Relaxed structures from a DFT study of F2 adsorbed on bare α-quartz SiO2(0001), closed by siloxane bridges

They can include metastable forms and reference structures, such as a clean host or a free molecule. Learned potentials proposed many of the starting structures, and made any amorphous part.

A slab (F2H14O77Si35), relaxed in r2SCAN+rVV10 with the first 56 atoms held:
128
Lattice="12.8783 0 0 -6.4392 11.153 0 0 0 25" pbc="T T F"
O 4.898 0.035 5
H 0.004 0.703 5.009
O 0.299 1.628 5
H 8.283 2.296 5.009
O 8.578 3.221 5
H 3.683 3.89 5.009
O 3.978 4.815 5
H -0.916 5.483 5.009
O -0.621 6.408 5
H 7.363 7.076 5.009
O 7.658 8.001 5
H 2.764 8.669 5.009
O 3.058 9.595 5
H -1.836 10.263 5.009
H 6.634 0.006 5.192
H 2.035 1.599 5.192
H 10.314 3.192 5.192
H 5.714 4.786 5.192
H 1.115 6.379 5.192
H -3.485 7.972 5.192
H 4.794 9.565 5.192
O 7.541 0.274 5.441
O 2.942 1.867 5.441
O -1.658 3.46 5.441
O 6.621 5.053 5.441
O 2.022 6.647 5.441
O -2.578 8.24 5.441
O 5.701 9.833 5.441
Si 4.106 0.968 6.098
Si -0.493 2.562 6.098
Si 7.786 4.155 6.098
Si 3.187 5.748 6.098
Si -1.413 7.341 6.098
Si 6.866 8.935 6.098
Si 2.267 10.528 6.098
O 9.677 0.513 6.697
O 5.077 2.107 6.697
O 0.478 3.7 6.697
O 8.757 5.293 6.697
O 4.157 6.887 6.697
O -0.442 8.48 6.697
O -5.042 10.073 6.697
O -0.869 1.538 7.291
O 7.41 3.131 7.291
O 2.81 4.724 7.291
O -1.789 6.317 7.291
O 6.49 7.911 7.291
O 1.891 9.504 7.291
O -2.709 11.097 7.291
Si 10.744 0.739 7.89
Si 6.144 2.333 7.89
Si 1.545 3.926 7.89
Si -3.054 5.519 7.89
Si 5.224 7.113 7.89
Si 0.625 8.706 7.89
Si -3.974 10.299 7.89
O 6.544 0.881 8.457
O 1.945 2.473 8.456
O 10.223 4.067 8.457
O 5.624 5.66 8.456
O 1.025 7.253 8.456
O -3.574 8.846 8.456
O 4.705 10.439 8.456
O 10.154 1.574 9.134
O 5.553 3.168 9.133
O 0.955 4.761 9.134
O -3.644 6.354 9.134
O 4.634 7.947 9.134
O 0.035 9.541 9.134
O -4.564 11.133 9.134
Si 1.862 1.481 9.718
Si 10.141 3.074 9.719
Si 5.54 4.668 9.717
Si 0.942 6.261 9.718
Si -3.657 7.855 9.718
Si 4.621 9.448 9.718
Si 0.022 11.041 9.719
O 7.704 0.244 10.689
O 0.55 1.586 10.668
O 3.106 1.837 10.688
O 8.829 3.18 10.669
O -1.493 3.429 10.688
O 4.228 4.774 10.668
O 6.784 5.021 10.688
O -0.37 6.367 10.667
O 2.186 6.617 10.689
O 7.908 7.961 10.665
O -2.415 8.21 10.689
O 3.308 9.553 10.667
O 5.864 9.804 10.689
O -1.291 11.146 10.668
Si 7.83 0.319 12.304
Si 0.508 1.433 12.293
Si 3.232 1.912 12.303
Si 8.788 3.027 12.294
Si -1.366 3.505 12.303
Si 4.185 4.62 12.293
Si 6.909 5.096 12.302
Si -0.412 6.213 12.293
Si 2.312 6.692 12.304
Si 7.865 7.811 12.29
Si -2.288 8.284 12.305
Si 3.266 9.4 12.293
Si 5.99 9.88 12.304
Si -1.333 10.993 12.293
O 8.862 1.475 12.709
O 4.263 3.069 12.707
O -0.335 4.662 12.707
O 7.94 6.257 12.701
O 3.343 7.849 12.707
O -1.257 9.441 12.709
O -5.856 11.035 12.708
O 3.759 0.495 12.854
O 6.376 0.599 12.934
O -0.839 2.088 12.854
O 1.778 2.192 12.933
O 7.442 3.684 12.856
O 10.059 3.784 12.933
O 2.839 5.276 12.854
O 5.457 5.378 12.933
O -1.759 6.868 12.853
O 0.858 6.973 12.933
O 6.518 8.463 12.853
O -3.742 8.564 12.934
O 1.919 10.055 12.854
O 4.536 10.16 12.934
F 9.105 5.865 14.94
F -2.993 5.585 16.071

A slab (F2H14O77Si35), relaxed in r2SCAN+rVV10 with the first 56 atoms held:
128
Lattice="12.8783 0 0 -6.4392 11.153 0 0 0 25" pbc="T T F"
O 4.898 0.035 5
H 0.004 0.703 5.009
O 0.299 1.628 5
H 8.283 2.296 5.009
O 8.578 3.221 5
H 3.683 3.89 5.009
O 3.978 4.815 5
H -0.916 5.483 5.009
O -0.621 6.408 5
H 7.363 7.076 5.009
O 7.658 8.001 5
H 2.764 8.669 5.009
O 3.058 9.595 5
H -1.836 10.263 5.009
H 6.634 0.006 5.192
H 2.035 1.599 5.192
H 10.314 3.192 5.192
H 5.714 4.786 5.192
H 1.115 6.379 5.192
H -3.485 7.972 5.192
H 4.794 9.565 5.192
O 7.541 0.274 5.441
O 2.942 1.867 5.441
O -1.658 3.46 5.441
O 6.621 5.053 5.441
O 2.022 6.647 5.441
O -2.578 8.24 5.441
O 5.701 9.833 5.441
Si 4.106 0.968 6.098
Si -0.493 2.562 6.098
Si 7.786 4.155 6.098
Si 3.187 5.748 6.098
Si -1.413 7.341 6.098
Si 6.866 8.935 6.098
Si 2.267 10.528 6.098
O 9.677 0.513 6.697
O 5.077 2.107 6.697
O 0.478 3.7 6.697
O 8.757 5.293 6.697
O 4.157 6.887 6.697
O -0.442 8.48 6.697
O -5.042 10.073 6.697
O -0.869 1.538 7.291
O 7.41 3.131 7.291
O 2.81 4.724 7.291
O -1.789 6.317 7.291
O 6.49 7.911 7.291
O 1.891 9.504 7.291
O -2.709 11.097 7.291
Si 10.744 0.739 7.89
Si 6.144 2.333 7.89
Si 1.545 3.926 7.89
Si -3.054 5.519 7.89
Si 5.224 7.113 7.89
Si 0.625 8.706 7.89
Si -3.974 10.299 7.89
O 6.544 0.881 8.457
O 1.943 2.473 8.456
O 10.223 4.066 8.457
O 5.627 5.661 8.455
O 1.024 7.253 8.457
O -3.574 8.847 8.457
O 4.705 10.44 8.457
O 10.153 1.574 9.134
O 5.553 3.168 9.133
O 0.955 4.761 9.134
O -3.644 6.354 9.134
O 4.634 7.947 9.134
O 0.035 9.541 9.134
O -4.567 11.133 9.133
Si 1.86 1.48 9.717
Si 10.14 3.074 9.719
Si 5.542 4.669 9.717
Si 0.942 6.261 9.719
Si -3.657 7.854 9.719
Si 4.622 9.447 9.719
Si 0.023 11.041 9.719
O 7.706 0.243 10.689
O 0.547 1.586 10.667
O 3.103 1.834 10.688
O 8.828 3.178 10.669
O -1.495 3.43 10.689
O 4.228 4.78 10.664
O 6.785 5.021 10.689
O -0.371 6.366 10.668
O 2.184 6.618 10.689
O 7.909 7.959 10.668
O -2.414 8.21 10.689
O 3.31 9.552 10.669
O 5.865 9.803 10.689
O -1.289 11.147 10.669
Si 7.831 0.318 12.304
Si 0.507 1.434 12.292
Si 3.231 1.911 12.303
Si 8.785 3.026 12.294
Si -1.369 3.505 12.305
Si 4.186 4.621 12.288
Si 6.91 5.098 12.304
Si -0.413 6.213 12.293
Si 2.311 6.691 12.304
Si 7.866 7.806 12.293
Si -2.288 8.285 12.305
Si 3.267 9.399 12.294
Si 5.992 9.878 12.304
Si -1.333 10.993 12.293
O 8.861 1.475 12.71
O 4.267 3.068 12.694
O -0.337 4.662 12.709
O 7.941 6.254 12.708
O 3.343 7.847 12.709
O -1.256 9.442 12.708
O -5.856 11.036 12.708
O 3.757 0.493 12.851
O 6.378 0.597 12.935
O -0.84 2.089 12.855
O 1.777 2.193 12.933
O 7.439 3.681 12.856
O 10.056 3.784 12.935
O 2.839 5.274 12.852
O 5.456 5.378 12.933
O -1.76 6.869 12.855
O 0.858 6.97 12.935
O 6.52 8.462 12.855
O -3.742 8.564 12.935
O 1.921 10.055 12.855
O 4.538 10.157 12.935
F 4.976 1.767 15.39
F 3.621 2.097 15.494
